Relaxed point defects in Ba4Sc2Hf2O11 (I4/mmm)

Each is one defect in a periodic cell, named by the atoms that it adds and removes. Nearby atoms may have rearranged, and its site needn't be the most stable one. Unless it was free, the lattice is the bulk crystal's, which may come from another functional.

One interstitial He atom (Ba16HeHf8O44Sc8), relaxed in r2SCAN with the lattice free:
77
Lattice="-2.9366 2.9366 8.4237 -11.7453 0 0.0004 0 -11.7453 -0.0004" pbc="T T T"
O -8.816 -8.795 0.001
O -10.295 -10.291 1.986
O -7.322 -10.29 1.985
O -4.421 -10.29 1.985
O -1.447 -10.29 1.985
Hf -8.809 -8.803 2.033
Hf -2.933 -8.803 2.03
O -10.293 -7.319 2.007
O -7.321 -7.317 1.986
O -4.421 -7.317 1.984
O -1.449 -7.319 2.006
O -10.293 -4.417 2.007
O -7.322 -4.419 1.986
O -4.422 -4.42 1.979
O -1.449 -4.418 2.004
Hf -8.809 -2.933 2.03
Hf -2.934 -2.933 2.023
O -10.295 -1.445 1.984
O -7.322 -1.445 1.985
O -4.422 -1.444 1.977
O -1.447 -1.444 1.979
Sc -5.872 -5.868 2.33
Sc -11.743 0.005 2.331
Sc -5.872 0.005 2.327
Sc -11.743 -5.869 2.353
O -8.804 -8.807 4.125
O -2.939 -8.807 4.122
O -8.805 -2.927 4.122
O -2.94 -2.926 4.107
Ba -11.743 -8.805 4.21
Ba -5.872 -8.805 4.207
Ba -8.807 -5.869 4.21
Ba -2.935 -5.868 4.207
Ba -11.744 -2.931 4.208
Ba -5.872 -2.931 4.205
Ba -8.807 0.005 4.208
Ba -2.936 0.006 4.205
O -11.738 -5.873 4.308
O -5.874 -5.872 4.293
O -11.74 0.008 4.293
O -5.874 0.008 4.29
Sc -8.807 -8.805 6.088
Sc -2.935 -8.805 6.084
Sc -8.807 -2.931 6.085
Sc -2.936 -2.931 6.062
O -13.232 -7.355 6.436
O -10.257 -7.355 6.438
O -7.357 -7.354 6.43
O -4.384 -7.354 6.431
Hf -11.745 -5.867 6.392
Hf -5.87 -5.866 6.385
O -13.23 -4.382 6.411
O -10.257 -4.38 6.436
O -7.357 -4.38 6.429
O -4.386 -4.382 6.408
O -13.23 -1.481 6.409
O -10.258 -1.483 6.431
O -7.358 -1.483 6.429
O -4.386 -1.481 6.408
Hf -11.746 0.003 6.385
Hf -5.87 0.003 6.382
O -13.232 1.491 6.43
O -10.258 1.49 6.43
O -7.357 1.491 6.43
O -4.384 1.491 6.429
Ba -11.743 -8.805 8.42
Ba -5.873 -8.804 8.418
Ba -8.807 -5.869 8.42
O -5.863 -5.86 8.419
Ba -2.935 -5.878 8.42
Ba -11.734 -2.931 8.421
Ba -5.882 -2.932 8.418
He -2.935 -2.931 8.419
O -11.752 -0.003 8.419
Ba -8.808 0.006 8.418
O -5.863 -0.004 8.414
Ba -2.935 0.015 8.418
